Relaxed crystal structures

In3Te2 (R-3m), relaxed in r2SCAN+rVV10:
{"group": "R-3m", "cell": {"a": 4.411, "c": 30.396}, "sites": [["In", "3a", 0, 0, 0], ["In", "6c", 0, 0, 0.451], ["Te", "6c", 0, 0, 0.2671]]}

InSnTe2 (R-3m), relaxed in LDA:
{"group": "R-3m", "cell": {"a": 4.351, "c": 21.452}, "sites": [["In", "3a", 0, 0, 0], ["Sn", "3b", 0, 0, 0.5], ["Te", "6c", 0, 0, 0.251]]}

KIn2Se2 (R-3m), relaxed in r2SCAN+rVV10:
{"group": "R-3m", "cell": {"a": 4.429, "c": 28.381}, "sites": [["K", "3a", 0, 0, 0], ["In", "6c", 0, 0, 0.4494], ["Se", "6c", 0, 0, 0.2566]]}
